Relaxed structures from a DFT study of interstitial H next to interstitial H in MgO (Fm-3m)

They can include metastable forms and reference structures, such as a clean host or a free molecule. Learned potentials proposed many of the starting structures, and made any amorphous part.

A periodic cell (H2Mg80O80), relaxed in HSE06:
162
Lattice="4.2019 8.4039 -8.4039 8.4039 8.4039 4.2019 8.4039 -8.4039 4.2019" pbc="T T T"
O 6.307 6.226 -6.38
Mg 6.338 8.368 -6.419
Mg 4.217 6.299 -6.307
O 8.401 12.601 -6.297
O 6.647 8.058 -4.548
O 8.404 2.095 -4.206
Mg 10.51 2.098 -4.202
O 2.104 4.202 -4.202
Mg 4.195 4.196 -4.204
O 6.302 4.177 -4.206
Mg 8.428 4.18 -4.209
O 10.525 4.181 -4.202
Mg 6.336 6.187 -4.238
O 8.478 6.227 -4.208
O 4.208 6.321 -4.201
Mg 10.525 6.277 -4.206
Mg 8.518 8.369 -4.236
O 10.526 8.403 -4.202
Mg 12.601 8.403 -4.195
O 8.385 10.498 -4.199
Mg 10.508 10.511 -4.202
O 12.599 10.506 -4.201
O 10.503 12.605 -4.201
H 6.041 8.664 -3.942
O 8.405 0.001 -2.11
Mg 10.493 0.002 -2.115
O 12.614 0.002 -2.083
O 2.106 2.102 -2.1
Mg 4.202 2.102 -2.103
O 6.3 2.102 -2.104
Mg 8.399 2.102 -2.106
O 10.49 2.1 -2.112
Mg 12.599 2.108 -2.096
O 14.706 2.093 -2.081
O 4.203 4.206 -2.104
Mg 6.301 4.197 -2.097
O 8.396 4.199 -2.101
Mg 10.501 4.204 -2.104
O 12.606 4.216 -2.109
Mg 14.705 4.215 -2.11
O 6.297 6.322 -2.109
Mg 8.403 6.301 -2.118
O 10.505 6.308 -2.099
Mg 12.603 6.306 -2.101
O 14.705 6.305 -2.098
Mg 16.805 6.301 -2.096
O 8.382 8.407 -2.108
Mg 10.505 8.404 -2.093
O 12.598 8.405 -2.093
Mg 14.696 8.404 -2.095
O 16.802 8.402 -2.094
Mg 8.399 10.513 -2.093
O 10.498 10.502 -2.102
Mg 12.601 10.504 -2.101
O 14.702 10.5 -2.102
Mg 10.506 12.608 -2.101
O 12.6 12.599 -2.1
Mg 14.71 12.583 -2.13
Mg 6.309 -2.099 0.002
O 8.408 -2.102 -0.003
Mg 10.493 -2.113 0
O 2.106 -0.004 -0.025
Mg 4.23 -0.005 -0.023
O 6.324 0.002 -0.022
Mg 8.401 0.001 -0.007
O 10.471 0.001 -0.002
Mg 12.461 0.006 0.005
Mg 2.105 2.105 -0.004
O 4.202 2.105 -0.007
Mg 6.303 2.103 -0.003
O 8.395 2.107 -0.003
Mg 10.474 2.131 -0.005
O 12.511 2.194 -0.039
Mg 14.701 2.245 0.007
Mg 4.201 4.2 0.003
O 6.298 4.204 -0.002
Mg 8.395 4.212 -0.003
O 10.476 4.228 -0.004
Mg 12.574 4.23 -0.003
O 14.706 4.236 0.002
Mg 16.819 4.215 0.003
Mg 6.296 6.293 0.014
O 8.391 6.312 -0.003
Mg 10.493 6.308 -0.002
O 12.6 6.311 0
Mg 14.705 6.311 0.001
O 16.811 6.307 0
Mg 18.912 6.303 0.001
Mg 8.411 8.407 0.014
O 10.5 8.405 0.001
Mg 12.602 8.405 0.001
O 14.704 8.405 -0.001
Mg 16.806 8.404 -0.003
O 18.912 8.403 -0.001
Mg 10.504 10.506 0.002
O 12.601 10.504 0
Mg 14.705 10.501 -0.003
H 13.872 0.833 0.833
O 4.278 -0.005 2.024
Mg 6.309 -4.201 2.104
O 8.41 -4.208 2.104
Mg 10.505 -4.203 2.103
Mg 4.212 -2.113 2.089
O 6.321 -2.106 2.097
Mg 8.405 -2.108 2.1
O 10.491 -2.113 2.102
Mg 12.596 -2.097 2.108
Mg 6.324 -0.004 2.076
O 8.401 0 2.101
Mg 10.475 -0.003 2.128
Mg 4.205 2.086 2.099
O 6.306 2.106 2.102
Mg 8.399 2.106 2.101
O 10.491 2.101 2.099
Mg 12.61 2.094 2.093
Mg 6.3 4.2 2.102
O 8.396 4.205 2.099
Mg 10.501 4.197 2.095
O 12.602 4.209 2.099
Mg 14.71 4.23 2.13
O 16.821 4.217 2.101
O 6.3 6.301 2.105
Mg 8.401 6.302 2.1
O 10.501 6.303 2.095
Mg 12.606 6.302 2.098
O 14.711 6.309 2.099
Mg 16.812 6.307 2.1
O 18.915 6.308 2.101
O 8.405 8.403 2.104
Mg 10.507 8.403 2.098
O 12.609 8.405 2.095
Mg 14.712 8.405 2.094
O 12.51 -0.039 2.194
Mg 14.698 0.006 2.246
O 14.745 2.193 2.193
O 8.413 -6.311 4.207
Mg 8.408 -4.207 4.203
O 10.507 -4.206 4.205
O 8.406 -2.104 4.203
Mg 10.5 -2.103 4.205
O 12.602 -2.113 4.218
O 10.477 -0.002 4.227
Mg 12.573 -0.003 4.23
O 14.702 0.002 4.236
Mg 10.501 2.097 4.196
O 12.602 2.099 4.208
Mg 14.709 2.13 4.23
O 16.819 2.101 4.217
Mg 8.402 4.2 4.199
O 10.501 4.181 4.18
Mg 12.607 4.197 4.197
O 14.713 4.222 4.223
Mg 16.81 4.202 4.205
O 8.4 6.303 4.196
Mg 10.51 6.275 4.178
O 12.614 6.296 4.184
Mg 8.402 8.401 4.197
Mg 14.705 0 6.311
Mg 12.605 2.099 6.302
O 14.711 2.099 6.31
Mg 16.813 2.1 6.308
O 12.613 4.185 6.295

A periodic cell (H2Mg80O80), relaxed in HSE06:
162
Lattice="4.2019 8.4039 -8.4039 8.4039 8.4039 4.2019 8.4039 -8.4039 4.2019" pbc="T T T"
O 6.306 6.246 -6.358
Mg 6.335 8.373 -6.365
Mg 4.212 6.295 -6.31
O 8.404 12.604 -6.298
O 6.546 8.162 -4.444
O 8.402 2.098 -4.205
Mg 10.507 2.1 -4.202
O 12.612 2.096 -4.197
O 2.103 4.201 -4.2
Mg 4.199 4.2 -4.202
O 6.302 4.191 -4.203
Mg 8.419 4.188 -4.206
O 10.519 4.188 -4.201
Mg 6.333 6.241 -4.232
O 8.459 6.247 -4.205
O 4.198 6.31 -4.202
Mg 10.517 6.287 -4.203
O 12.605 6.302 -4.2
Mg 8.467 8.373 -4.231
O 10.514 8.403 -4.2
Mg 12.599 8.403 -4.195
O 8.398 10.509 -4.201
Mg 10.506 10.508 -4.2
O 12.6 10.505 -4.199
O 10.506 12.607 -4.2
O 8.403 0 -2.107
Mg 10.49 0.002 -2.117
O 12.603 -0.001 -2.094
O 2.106 2.101 -2.096
Mg 4.203 2.103 -2.1
O 6.302 2.103 -2.103
Mg 8.399 2.103 -2.105
O 10.49 2.1 -2.112
Mg 12.598 2.109 -2.101
O 14.709 2.104 -2.092
O 4.203 4.205 -2.101
Mg 6.302 4.201 -2.099
O 8.399 4.199 -2.1
Mg 10.503 4.203 -2.103
O 12.606 4.216 -2.11
Mg 14.706 4.218 -2.113
O 6.302 6.311 -2.096
Mg 8.41 6.296 -2.11
O 10.506 6.306 -2.097
Mg 12.602 6.307 -2.1
O 14.705 6.306 -2.097
Mg 16.806 6.302 -2.096
O 8.396 8.403 -2.094
Mg 10.504 8.404 -2.094
O 12.598 8.405 -2.093
Mg 14.697 8.405 -2.095
O 16.804 8.403 -2.095
Mg 8.406 10.513 -2.09
O 10.501 10.503 -2.099
Mg 12.601 10.504 -2.098
O 14.702 10.503 -2.099
Mg 16.806 10.504 -2.1
Mg 10.507 12.607 -2.099
O 12.601 12.6 -2.1
Mg 14.709 12.592 -2.117
Mg 6.333 8.373 -1.973
Mg 6.307 -2.099 0.003
O 8.405 -2.102 -0.001
Mg 10.489 -2.116 0.002
Mg 0 -0.002 0
O 2.106 -0.002 -0.009
Mg 4.221 -0.004 -0.013
O 6.318 0.002 -0.015
Mg 8.4 0.001 -0.004
O 10.478 -0.002 -0.003
Mg 12.48 -0.031 -0.031
Mg 2.105 2.103 0.001
O 4.204 2.105 -0.004
Mg 6.305 2.102 -0.002
O 8.399 2.105 -0.001
Mg 10.482 2.123 -0.006
O 12.525 2.18 -0.047
Mg 14.738 2.224 -0.029
Mg 4.202 4.201 0.004
O 6.301 4.202 0.002
Mg 8.398 4.208 0
O 10.482 4.223 -0.001
Mg 12.583 4.222 -0.005
O 14.709 4.228 0
Mg 16.823 4.218 0.003
Mg 6.299 6.289 0.018
O 8.397 6.309 0.002
Mg 10.498 6.307 0.001
O 12.603 6.308 0.002
Mg 14.706 6.31 0.002
O 16.81 6.307 0
Mg 18.912 6.304 0.001
Mg 8.417 8.406 0.02
O 10.504 8.405 0.005
Mg 12.603 8.405 0.003
O 14.704 8.405 0.001
Mg 16.805 8.405 -0.003
O 18.909 8.403 -0.001
Mg 10.506 10.506 0.006
O 12.603 10.505 0.002
Mg 14.705 10.504 -0.001
H 14.189 0.514 0.518
H 13.73 0.971 0.976
O 4.259 -0.003 2.046
Mg 6.307 -4.201 2.105
O 8.408 -4.207 2.106
Mg 10.504 -4.204 2.105
Mg 4.211 -2.109 2.094
O 6.316 -2.104 2.099
Mg 8.403 -2.106 2.102
O 10.49 -2.113 2.103
Mg 12.596 -2.103 2.111
Mg 6.317 -0.003 2.086
O 8.401 0 2.102
Mg 10.482 -0.006 2.123
Mg 4.211 2.091 2.095
O 6.307 2.105 2.102
Mg 8.4 2.104 2.103
O 10.494 2.102 2.102
Mg 12.584 2.12 2.121
Mg 6.303 4.2 2.104
O 8.399 4.204 2.102
Mg 10.498 4.203 2.099
O 12.602 4.207 2.102
Mg 14.713 4.222 2.124
O 16.821 4.217 2.103
O 6.302 6.301 2.107
Mg 8.403 6.303 2.104
O 10.503 6.304 2.1
Mg 12.607 6.303 2.101
O 14.71 6.306 2.1
Mg 16.81 6.306 2.101
O 18.912 6.306 2.101
O 8.407 8.403 2.108
Mg 10.509 8.404 2.105
O 12.609 8.405 2.099
Mg 14.71 8.405 2.098
O 12.523 -0.048 2.183
O 14.755 2.179 2.182
Mg 8.406 -4.204 4.203
O 10.506 -4.203 4.204
Mg 10.5 -2.101 4.205
O 12.603 -2.113 4.219
O 10.481 -0.001 4.224
Mg 12.581 -0.005 4.224
O 14.707 -0.002 4.231
Mg 10.496 2.098 4.204
O 12.601 2.101 4.209
Mg 14.712 2.122 4.225
O 16.821 2.1 4.22
Mg 8.403 4.2 4.201
O 10.502 4.187 4.189
Mg 12.607 4.203 4.205
O 14.711 4.219 4.221
Mg 16.809 4.201 4.207
O 8.401 6.302 4.199
Mg 10.509 6.285 4.19
O 12.613 6.298 4.191
Mg 14.706 0 6.311
O 14.71 2.099 6.309
Mg 16.813 2.101 6.31
O 12.611 4.19 6.299

A periodic cell (H2Mg80O80, charge -2), relaxed in HSE06:
162
Lattice="4.2019 8.4039 -8.4039 8.4039 8.4039 4.2019 8.4039 -8.4039 4.2019" pbc="T T T"
Mg 4.204 6.293 -6.294
O 6.307 6.334 -6.334
Mg 6.302 8.399 -6.307
O 8.405 8.407 -6.301
O 6.452 4.356 -4.356
Mg 12.603 0 -4.201
O 8.4 2.107 -4.197
Mg 10.492 2.102 -4.196
O 12.562 2.096 -4.162
Mg 4.201 4.164 -4.167
Mg 8.41 4.216 -4.212
O 10.503 4.2 -4.202
O 4.205 6.318 -4.202
Mg 6.316 6.319 -4.213
O 8.442 6.341 -4.207
Mg 10.509 6.302 -4.206
O 6.305 8.415 -4.205
Mg 8.413 8.407 -4.202
O 10.508 8.405 -4.216
O 8.396 10.503 -4.215
Mg 10.498 10.501 -4.21
O 10.505 12.608 -4.212
Mg 12.609 12.612 -4.199
H 3.183 3.151 -3.151
H 5.22 3.152 -3.153
O 12.604 8.311 -2.193
Mg 12.606 10.472 -2.177
Mg 6.311 -0.016 -2.088
O 8.436 -0.031 -2.097
Mg 10.504 -0.002 -2.106
O 12.601 0.004 -2.095
Mg 4.203 2.14 -2.137
Mg 8.403 2.091 -2.085
O 10.496 2.102 -2.087
Mg 12.593 2.099 -2.098
O 14.698 2.097 -2.091
Mg 6.221 4.187 -2.115
O 8.398 4.203 -2.095
Mg 10.491 4.199 -2.102
O 12.591 4.196 -2.093
Mg 14.693 4.201 -2.098
O 16.803 4.203 -2.078
O 6.33 6.348 -2.098
Mg 8.394 6.299 -2.105
O 10.498 6.288 -2.104
Mg 12.603 6.281 -2.127
O 14.703 6.294 -2.094
Mg 16.804 6.329 -2.081
Mg 6.319 8.412 -2.097
O 8.41 8.412 -2.105
Mg 10.515 8.405 -2.1
Mg 14.693 8.41 -2.096
O 16.81 8.428 -2.08
Mg 8.418 10.511 -2.098
O 10.48 10.504 -2.15
O 14.735 10.508 -2.145
Mg 16.802 10.518 -2.088
Mg 10.498 12.618 -2.122
O 12.609 12.605 -2.119
Mg 14.721 12.619 -2.116
O 1.952 1.947 -1.948
O 6.444 1.948 -1.941
O 4.203 4.5 -1.799
O 12.604 10.206 -0.302
Mg 6.303 -2.099 0.004
O 8.371 -2.07 -0.004
Mg 10.496 -2.085 -0.013
O 2.097 -0.031 0.031
Mg 4.2 0.01 -0.009
O 6.295 -0.031 0.04
Mg 8.395 0.002 0
O 10.51 0.008 0.003
Mg 12.606 -0.003 -0.002
Mg 2.086 2.088 0.015
O 4.198 2.101 0.018
Mg 6.309 2.089 0.021
O 8.439 2.098 0.045
Mg 10.503 2.1 0.009
O 12.604 2.103 0.003
Mg 14.708 2.099 -0.002
O 6.327 4.203 0.049
Mg 8.389 4.196 -0.003
O 10.502 4.2 0.006
Mg 12.599 4.2 -0.002
O 14.694 4.197 -0.007
Mg 16.803 4.202 -0.005
Mg 6.292 6.301 -0.001
O 8.398 6.295 0.004
Mg 10.489 6.295 -0.004
O 12.6 6.278 -0.003
Mg 14.712 6.299 -0.002
O 16.809 6.299 -0.004
Mg 18.908 6.314 -0.002
Mg 12.603 8.33 -0.034
Mg 8.413 8.408 0.004
O 10.477 8.358 -0.003
O 14.729 8.363 0.001
Mg 16.795 8.418 0.011
O 18.904 8.412 -0.002
Mg 10.587 10.52 0.013
Mg 14.624 10.522 0.014
Mg 4.201 4.234 0.076
Mg 6.315 -4.203 2.095
O 8.407 -4.208 2.096
Mg 10.587 -4.219 2.087
Mg 4.204 -2.101 2.1
O 6.308 -2.109 2.103
Mg 8.416 -2.115 2.089
O 10.482 -2.06 2.1
Mg 12.608 -2.027 2.135
Mg 6.303 -0.011 2.102
O 8.403 0.004 2.104
Mg 10.499 0.004 2.103
O 12.611 0.025 2.104
Mg 4.199 2.095 2.098
O 6.303 2.099 2.111
Mg 8.409 2.101 2.106
O 10.517 2.106 2.108
Mg 12.612 2.102 2.103
O 14.709 2.103 2.095
Mg 6.309 4.205 2.109
O 8.412 4.203 2.114
Mg 10.503 4.204 2.103
O 12.608 4.2 2.098
Mg 14.708 4.203 2.092
O 16.772 4.205 2.056
O 6.3 6.302 2.115
Mg 8.394 6.3 2.101
O 10.503 6.292 2.104
Mg 12.605 6.306 2.103
O 14.701 6.295 2.098
Mg 16.816 6.301 2.1
O 18.916 6.334 2.06
O 8.365 8.366 2.106
Mg 10.491 8.388 2.112
O 12.603 8.389 2.101
O 18.766 4.355 4.042
Mg 8.41 -4.215 4.189
O 10.476 -4.205 4.246
O 8.401 -2.125 4.181
Mg 10.518 -2.107 4.197
Mg 8.407 -0.026 4.182
O 10.508 0.009 4.195
Mg 12.608 0.022 4.228
O 14.714 0.015 4.205
O 8.408 2.1 4.179
Mg 10.518 2.102 4.199
O 12.621 2.107 4.194
Mg 14.72 2.104 4.203
O 16.813 2.1 4.196
O 10.513 4.206 4.192
Mg 12.618 4.204 4.199
O 14.715 4.201 4.188
Mg 16.808 4.212 4.186
O 8.403 6.3 4.2
Mg 10.505 6.308 4.206
O 12.61 6.298 4.196
O 12.607 -2.008 4.294
Mg 14.703 0 6.307
O 14.708 2.103 6.303
Mg 16.801 2.087 6.313
O 12.649 4.207 6.263

A periodic cell (H2Mg80O80), relaxed in DD-r2SCAN (33.3% exact exchange):
162
Lattice="4.1658 8.3316 -8.3316 8.3316 8.3316 4.1658 8.3316 -8.3316 4.1658" pbc="T T T"
Mg 6.285 8.296 -6.359
Mg 4.181 6.245 -6.252
O 6.253 6.175 -6.322
O 8.329 12.493 -6.242
O 6.579 8 -4.497
O 8.331 2.077 -4.168
Mg 10.419 2.08 -4.165
O 12.506 2.075 -4.16
O 6.249 4.141 -4.169
Mg 8.355 4.144 -4.171
O 10.434 4.146 -4.165
O 2.086 4.166 -4.165
Mg 4.16 4.161 -4.167
Mg 6.282 6.138 -4.201
O 8.402 6.176 -4.171
Mg 10.435 6.224 -4.168
O 4.172 6.266 -4.164
Mg 8.44 8.297 -4.2
O 10.436 8.33 -4.165
Mg 12.493 8.331 -4.158
O 8.314 10.408 -4.162
Mg 10.417 10.42 -4.165
O 12.491 10.416 -4.164
O 10.413 12.497 -4.164
H 5.971 8.608 -3.889
O 8.332 0.001 -2.09
Mg 10.404 0.002 -2.095
O 12.505 0.002 -2.065
O 2.087 2.084 -2.081
Mg 4.166 2.084 -2.085
O 6.246 2.084 -2.085
Mg 8.327 2.084 -2.087
O 10.4 2.082 -2.093
Mg 12.49 2.091 -2.078
O 14.579 2.076 -2.063
O 4.167 4.169 -2.085
Mg 6.247 4.162 -2.079
O 8.324 4.163 -2.083
Mg 10.411 4.168 -2.085
O 12.498 4.18 -2.09
Mg 14.578 4.179 -2.09
Mg 8.331 6.247 -2.098
Mg 16.661 6.247 -2.077
O 6.243 6.267 -2.089
O 10.415 6.254 -2.08
Mg 12.495 6.253 -2.082
O 14.579 6.251 -2.079
O 8.311 8.335 -2.088
Mg 10.415 8.332 -2.075
O 12.49 8.333 -2.075
Mg 14.57 8.332 -2.076
O 16.658 8.33 -2.075
Mg 8.328 10.423 -2.074
O 10.409 10.413 -2.083
Mg 12.493 10.413 -2.083
O 14.576 10.41 -2.083
Mg 10.416 12.5 -2.082
O 12.492 12.491 -2.082
Mg 14.584 12.475 -2.109
Mg 6.254 -2.081 0.002
O 8.335 -2.083 -0.002
Mg 10.403 -2.094 0.001
O 2.088 -0.004 -0.024
Mg 4.192 -0.005 -0.022
O 6.268 0.002 -0.02
Mg 8.329 0.002 -0.006
O 10.382 0.002 -0.001
Mg 12.358 0.005 0.005
Mg 2.087 2.086 -0.003
O 4.166 2.087 -0.005
Mg 6.249 2.085 -0.002
O 8.323 2.089 -0.002
Mg 10.384 2.112 -0.004
O 12.405 2.174 -0.039
Mg 14.575 2.223 0.007
Mg 4.165 4.164 0.004
O 6.245 4.168 -0.001
Mg 8.323 4.175 -0.002
O 10.387 4.191 -0.003
Mg 12.467 4.194 -0.003
O 14.579 4.199 0.003
Mg 16.674 4.179 0.004
Mg 6.242 6.24 0.014
Mg 18.75 6.249 0.002
O 8.32 6.258 -0.002
Mg 10.403 6.254 -0.002
O 12.492 6.257 0.001
Mg 14.579 6.257 0.002
O 16.667 6.253 0.001
Mg 8.338 8.335 0.015
O 10.41 8.333 0.001
Mg 12.494 8.333 0.002
O 14.578 8.333 0
Mg 16.662 8.332 -0.002
O 18.75 8.33 0.001
Mg 10.414 10.416 0.003
O 12.493 10.414 0
Mg 14.578 10.41 -0.002
H 13.746 0.833 0.833
O 4.238 -0.005 2.011
Mg 6.254 -4.165 2.087
O 8.338 -4.171 2.087
Mg 10.414 -4.167 2.085
Mg 4.176 -2.094 2.072
O 6.266 -2.087 2.08
Mg 8.332 -2.089 2.083
O 10.401 -2.095 2.084
Mg 12.488 -2.08 2.092
Mg 6.269 -0.003 2.06
O 8.329 0 2.083
Mg 10.385 -0.003 2.11
Mg 4.169 2.068 2.082
O 6.252 2.087 2.085
Mg 8.328 2.087 2.084
O 10.402 2.083 2.081
Mg 12.502 2.076 2.076
Mg 6.246 4.164 2.085
O 8.324 4.169 2.082
Mg 10.411 4.161 2.078
O 12.494 4.172 2.081
Mg 14.584 4.194 2.111
O 16.676 4.181 2.084
O 6.246 6.247 2.088
Mg 8.329 6.248 2.083
O 10.411 6.249 2.077
Mg 12.497 6.248 2.08
O 14.584 6.255 2.082
Mg 16.667 6.253 2.083
O 18.753 6.254 2.084
O 8.333 8.331 2.087
Mg 10.417 8.331 2.081
O 12.5 8.333 2.077
Mg 14.585 8.333 2.077
O 12.404 -0.04 2.175
Mg 14.573 0.006 2.224
O 14.62 2.174 2.175
O 10.411 4.146 4.146
Mg 10.42 6.222 4.143
O 12.506 6.242 4.149
Mg 8.336 -4.171 4.168
O 10.416 -4.17 4.17
O 8.334 -2.086 4.167
Mg 10.41 -2.084 4.169
O 12.494 -2.094 4.183
O 10.388 -0.002 4.19
Mg 12.466 -0.003 4.195
O 14.576 0.002 4.2
Mg 10.411 2.079 4.161
O 12.494 2.081 4.173
Mg 14.583 2.111 4.195
O 16.674 2.083 4.182
Mg 8.331 4.164 4.164
Mg 12.499 4.161 4.161
O 14.586 4.186 4.188
Mg 16.666 4.166 4.17
O 8.329 6.249 4.161
Mg 8.33 8.329 4.162
Mg 12.497 2.08 6.249
O 12.505 4.149 6.242
Mg 14.579 0 6.258
O 14.585 2.081 6.257
Mg 16.669 2.082 6.255

A periodic cell (H2Mg80O80, charge -2), relaxed in DD-r2SCAN (33.3% exact exchange):
162
Lattice="4.1658 8.3316 -8.3316 8.3316 8.3316 4.1658 8.3316 -8.3316 4.1658" pbc="T T T"
O 6.252 6.279 -6.279
Mg 6.248 8.328 -6.252
Mg 4.167 6.239 -6.239
O 8.332 8.335 -6.247
O 6.396 4.318 -4.316
Mg 12.495 0 -4.165
O 8.328 2.089 -4.16
Mg 10.402 2.084 -4.16
Mg 8.338 4.18 -4.176
O 10.413 4.164 -4.166
Mg 10.418 6.249 -4.169
O 4.168 6.265 -4.165
Mg 6.262 6.265 -4.176
O 8.368 6.286 -4.171
O 6.25 8.343 -4.169
Mg 8.341 8.335 -4.165
O 10.417 8.332 -4.179
O 8.324 10.413 -4.178
Mg 10.408 10.411 -4.174
O 10.414 12.5 -4.176
Mg 12.5 12.503 -4.163
O 12.455 2.077 -4.128
Mg 4.165 4.127 -4.128
H 3.159 3.124 -3.123
H 5.172 3.125 -3.125
O 12.495 8.241 -2.173
Mg 12.498 10.382 -2.158
Mg 6.257 -0.016 -2.07
O 8.363 -0.03 -2.079
Mg 10.414 -0.002 -2.087
O 12.493 0.004 -2.077
Mg 4.166 2.122 -2.121
Mg 8.332 2.073 -2.067
O 10.407 2.083 -2.07
Mg 12.485 2.081 -2.08
O 14.572 2.079 -2.073
Mg 6.166 4.149 -2.099
O 8.327 4.167 -2.078
Mg 10.401 4.163 -2.084
O 12.483 4.159 -2.075
Mg 14.567 4.165 -2.08
O 16.659 4.167 -2.059
Mg 8.322 6.245 -2.087
O 10.408 6.234 -2.086
Mg 12.495 6.227 -2.108
O 14.577 6.24 -2.076
O 6.275 6.294 -2.081
Mg 16.659 6.274 -2.063
Mg 6.264 8.34 -2.079
O 8.337 8.34 -2.086
Mg 10.425 8.334 -2.081
Mg 14.567 8.338 -2.077
O 16.665 8.355 -2.063
Mg 8.346 10.421 -2.079
O 10.391 10.414 -2.131
O 14.607 10.417 -2.126
Mg 16.656 10.427 -2.069
Mg 10.408 12.509 -2.104
O 12.501 12.497 -2.101
Mg 14.594 12.51 -2.098
O 1.935 1.931 -1.933
O 6.389 1.933 -1.926
O 4.167 4.463 -1.784
O 12.496 10.118 -0.299
Mg 6.248 -2.081 0.004
O 8.299 -2.053 -0.004
Mg 10.406 -2.067 -0.013
O 2.078 -0.03 0.03
Mg 4.163 0.01 -0.009
O 6.241 -0.03 0.039
Mg 8.323 0.003 0
O 10.419 0.009 0.002
Mg 12.498 -0.002 -0.002
Mg 2.068 2.07 0.015
O 4.161 2.084 0.018
Mg 6.255 2.072 0.021
O 8.366 2.08 0.043
Mg 10.412 2.082 0.008
O 12.495 2.085 0.003
Mg 14.581 2.081 -0.002
O 6.272 4.166 0.048
Mg 8.316 4.16 -0.004
O 10.412 4.164 0.005
Mg 12.49 4.164 -0.002
O 14.568 4.161 -0.007
Mg 16.658 4.166 -0.004
Mg 6.237 6.247 -0.002
O 8.325 6.241 0.003
Mg 10.399 6.24 -0.004
O 12.492 6.223 -0.004
Mg 14.585 6.244 -0.001
O 16.664 6.245 -0.003
Mg 18.746 6.259 -0.001
Mg 8.34 8.336 0.004
O 10.388 8.286 -0.002
Mg 12.494 8.257 -0.034
O 14.602 8.291 0.001
Mg 16.65 8.346 0.012
O 18.741 8.339 -0.002
Mg 10.496 10.432 0.016
Mg 14.498 10.434 0.017
Mg 4.165 4.199 0.075
O 16.628 4.169 2.04
O 18.753 6.279 2.044
Mg 6.26 -4.166 2.077
O 8.334 -4.171 2.078
Mg 10.496 -4.185 2.066
Mg 4.167 -2.082 2.082
O 6.253 -2.09 2.085
Mg 8.343 -2.097 2.071
O 10.392 -2.042 2.082
Mg 12.5 -2.008 2.116
Mg 6.248 -0.01 2.084
O 8.33 0.004 2.085
Mg 10.409 0.005 2.084
O 12.502 0.026 2.087
Mg 4.162 2.078 2.08
O 6.248 2.081 2.093
Mg 8.336 2.083 2.087
O 10.426 2.088 2.089
Mg 12.503 2.085 2.085
O 14.582 2.085 2.078
Mg 6.254 4.169 2.091
O 8.338 4.167 2.095
Mg 10.412 4.168 2.085
O 12.499 4.164 2.08
Mg 14.581 4.167 2.075
O 6.245 6.248 2.096
Mg 8.322 6.246 2.083
O 10.412 6.237 2.086
O 14.575 6.24 2.081
Mg 16.671 6.246 2.083
Mg 12.496 6.251 2.085
O 8.294 8.295 2.088
Mg 10.401 8.315 2.093
O 12.494 8.316 2.082
O 18.605 4.316 4.009
O 8.329 -2.106 4.146
Mg 8.335 -0.025 4.146
O 8.335 2.082 4.142
Mg 8.338 -4.178 4.152
O 10.387 -4.169 4.209
Mg 10.427 -2.089 4.16
O 10.417 0.009 4.158
Mg 12.499 0.022 4.191
O 14.586 0.015 4.169
Mg 10.427 2.084 4.163
O 12.511 2.09 4.158
Mg 14.593 2.086 4.167
O 16.667 2.082 4.161
O 10.422 4.17 4.156
Mg 12.509 4.168 4.163
O 14.587 4.166 4.153
Mg 16.661 4.176 4.15
O 8.33 6.246 4.164
O 12.501 6.245 4.16
Mg 10.414 6.253 4.169
O 12.499 -1.992 4.256
O 14.58 2.085 6.249
O 12.539 4.172 6.21
Mg 14.575 0 6.252
Mg 16.655 2.069 6.259
